Relaxed surfaces of SrCaGe2O6 (Pmn21)

Miller indices refer to the conventional cell with roughly a = 7.5 Å, b = 5.3 Å, c = 5.3 Å. A slab's termination, or an adsorbate's site, needn't be the most stable one. Unless it was free, the lattice is the bulk crystal's, which may come from another functional.

A (210) slab (8 Ca, 16 Ge, 48 O and 8 Sr atoms), relaxed in r2SCAN:
80
Lattice="5.3426 0 0 0 13.0496 0 0 0 27.5163" pbc="T T F"
O 2.578 11.76 7.209
O 3.152 5.299 7.411
Sr 2.671 0.938 8.122
Ca 2.667 7.364 8.352
O 5.196 0.918 8.523
O 0.349 7.551 8.478
Ge 2.629 4.252 8.63
Ge 2.626 10.777 8.567
O 1.173 3.278 8.68
O 3.721 9.438 8.914
O 1.077 10.17 9.213
O 3.838 3.201 9.392
Ge 0.033 2.108 9.836
Sr 5.251 5.44 9.817
Ge 0.014 8.681 9.797
O 2.374 5.504 9.917
O 3.031 11.967 9.913
Ca 0.019 12.153 9.969
O 1.575 1.111 10.475
O 4.045 7.45 10.605
O 1.402 7.819 10.878
O 4.168 1.097 10.975
O 0.349 3.286 11.347
O 5.105 9.788 11.402
Ge 2.718 0.017 11.488
Ge 2.648 6.553 11.474
Sr 2.671 9.802 11.481
Ca 2.728 3.067 11.608
O 1.234 11.958 11.955
O 3.862 5.165 12.057
O 1.189 5.673 12.313
O 3.887 11.965 12.487
Ge 0.011 4.356 12.918
Ca 0.028 7.713 12.875
O 2.47 1.095 13.02
O 3.002 7.577 13.034
Ge 0.007 10.877 12.957
Sr 0.025 1.055 13.076
O 1.377 9.731 13.587
O 4.098 3.106 13.69
O 1.427 3.386 13.826
O 4.048 9.81 13.93
Sr 2.696 5.437 14.44
O 5.141 5.397 14.496
O 0.331 11.964 14.482
Ge 2.682 2.136 14.598
Ge 2.678 8.664 14.56
Ca 2.7 11.828 14.641
O 1.216 7.577 15.029
O 3.86 0.819 15.204
O 1.191 1.327 15.459
O 3.906 7.583 15.561
Ca 0.057 3.425 15.909
Ge 0.046 6.475 16.028
Sr 0 9.74 16.035
Ge 5.32 12.989 16.042
O 2.434 9.754 16.114
O 3.021 3.206 16.169
O 1.496 5.395 16.542
O 4.074 11.723 16.638
O 1.373 12.091 16.912
O 4.247 5.381 17.041
Ca 2.691 7.389 17.547
O 5.045 0.988 17.599
O 0.36 7.575 17.603
Sr 2.58 1.052 17.699
Ge 2.704 4.384 17.68
Ge 2.686 10.86 17.72
O 1.166 3.291 18.125
O 3.748 9.371 18.303
O 1.05 10.103 18.602
O 3.844 3.214 18.836
Ge 5.3 2.24 18.886
Ge 5.297 8.764 18.95
O 2.524 5.574 18.993
O 3.02 11.99 19.038
Ca 5.339 12.177 19.164
Sr 0 5.554 19.394
O 0.481 1.193 20.105
O 5.249 7.781 20.307

A (210) slab (8 Ca, 16 Ge, 48 O and 8 Sr atoms), relaxed in r2SCAN with the first 26 atoms held:
80
Lattice="5.3426 0 0 0 13.0496 0 0 0 27.4897" pbc="T T F"
Sr 5.338 1.037 11.465
O 1.41 9.738 12.033
O 4.081 3.092 12.118
O 1.41 3.4 12.298
O 4.081 9.804 12.383
Ge 2.673 2.148 12.983
O 5.134 5.387 12.999
Sr 2.667 5.455 12.951
Ge 2.673 8.672 12.983
Ca 2.701 11.841 13.05
O 0.31 11.957 12.968
O 1.198 7.576 13.487
O 3.869 0.831 13.642
O 1.198 1.306 13.848
O 3.869 7.61 14.003
Ca 0.03 3.346 14.44
O 2.981 3.229 14.522
Ge 0.002 6.514 14.507
Sr 5.338 9.731 14.539
O 2.463 9.799 14.491
Ge 0.002 13.038 14.507
O 1.41 5.382 15.107
O 4.081 11.786 15.192
O 1.41 12.094 15.371
O 4.081 5.448 15.457
Sr 2.667 1.1 16.025
O 5.137 3.059 7.185
O 0.329 9.704 7.321
Sr 5.308 5.254 8.132
Ca 0.021 11.766 8.272
Ge 5.305 2.083 8.537
O 2.488 5.227 8.516
O 3.067 11.906 8.493
Ge 5.327 8.616 8.561
O 3.988 7.498 8.734
O 1.151 0.818 8.788
O 3.836 1.405 9.285
O 1.319 7.684 9.254
Ge 2.655 6.438 9.803
Sr 2.624 9.84 9.844
Ge 2.669 13.017 9.816
O 0.344 3.287 9.881
O 5.08 9.756 9.949
Ca 2.686 3.355 10.039
O 1.186 11.873 10.411
O 4.039 5.291 10.56
O 1.295 5.624 10.876
O 3.896 12.023 10.997
O 2.405 1.106 11.361
Ge 0.033 4.37 11.438
Ca 0.022 7.593 11.447
O 3.001 7.605 11.361
Ge 5.325 10.897 11.463
Ge 2.653 4.289 16.026
Ca 2.694 7.593 16.043
O 5.076 1.031 16.129
O 0.329 7.582 16.128
Ge 2.705 10.817 16.052
O 1.225 3.163 16.493
O 3.967 9.562 16.614
O 1.368 9.895 16.93
O 3.857 3.313 17.079
O 2.409 5.43 17.541
Ca 0.015 11.831 17.451
Sr 5.295 5.346 17.646
O 3.015 11.899 17.609
Ge 5.34 2.169 17.673
Ge 5.326 8.748 17.687
O 1.164 0.731 18.205
O 3.991 7.503 18.235
O 3.823 1.319 18.702
O 1.316 7.688 18.756
Ge 2.656 6.57 18.929
Ge 2.633 0.054 18.953
O 0.396 3.28 18.997
O 5.16 9.959 18.974
Ca 2.693 3.42 19.218
Sr 2.637 9.932 19.358
O 3 5.482 20.168
O 2.466 12.128 20.305

A (111) slab (8 Ca, 16 Ge, 48 O and 8 Sr atoms), relaxed in r2SCAN with the first 30 atoms held:
80
Lattice="7.5473 0 0 3.7653 8.4179 0 0 0 28.8186" pbc="T T F"
O 8.502 3.028 11.984
O 6.494 4.69 12.504
Ca 1.069 0.433 12.599
Sr 4.76 0.418 12.63
O 3.071 4.518 12.846
O 2.95 1.939 13.431
O 4.725 6.577 13.431
O 8.502 6.101 13.525
Ge 2.85 6.296 13.498
Ge 6.608 6.289 13.512
O 6.426 2.283 13.601
O 10.213 8.028 14.24
Ca 4.663 3.716 14.446
Sr 8.471 3.753 14.372
O 6.823 7.872 14.553
O 0.96 1.127 14.919
O 6.426 5.251 15.09
Ge 2.842 1.234 15.199
Ge 6.632 1.242 15.184
O 2.95 5.592 15.263
O 4.736 1.336 15.357
O 2.729 2.998 15.877
Sr 4.76 7.144 16.003
Ca 8.616 7.16 15.972
O 6.853 2.827 16.22
O 6.732 0.248 16.805
O 8.507 4.886 16.804
O 4.736 4.41 16.898
Ge 2.842 4.597 16.886
Ge 6.632 4.604 16.871
O 5.679 5.201 7.433
O 3.342 3.126 7.842
Ca 4.783 7.243 7.775
O 8.474 4.357 8.01
O 2.761 0.177 8.458
O 6.799 0.452 8.508
Ge 2.645 4.5 8.545
Ge 6.857 4.805 8.573
Ca 4.723 1.646 8.785
O 3.095 6.145 8.794
Sr 1.07 1.969 9.139
O 6.557 3.478 9.771
O 6.912 6.12 9.753
Ge 6.706 7.951 10.123
Ge 10.421 8.058 10.113
O 4.738 7.75 10.197
O 8.575 8.185 10.17
O 2.569 4.037 10.308
O 2.689 1.315 10.875
Sr 4.675 5.422 10.988
O 6.876 1.159 11.211
Ca 8.485 5.437 11.271
O 4.742 2.834 11.547
O 10.241 6.915 11.674
Ge 2.866 2.907 11.802
Ge 6.596 2.892 11.799
O 6.713 7.334 11.948
O 2.744 0.596 16.994
O 6.418 6.307 17.565
Ca 0.975 2.002 17.673
Sr 4.673 2.001 17.696
O 3.03 6.19 17.871
O 2.652 3.555 18.448
O 8.464 7.908 18.373
Ge 6.61 7.819 18.573
Ge 10.393 7.962 18.581
O 4.787 8.197 18.599
O 7.008 3.979 18.72
O 6.617 1.356 19.133
Ca 4.657 5.699 19.478
Sr 8.6 5.703 19.851
O 2.788 1.43 20.01
Ge 6.552 2.867 20.038
O 4.874 3.381 20.135
Ge 3.075 3.116 20.179
O 6.465 7.016 20.18
O 10.526 7.273 20.228
Sr 0.921 0.378 21.097
O 2.663 4.448 21.122
O 7.62 2.741 21.331
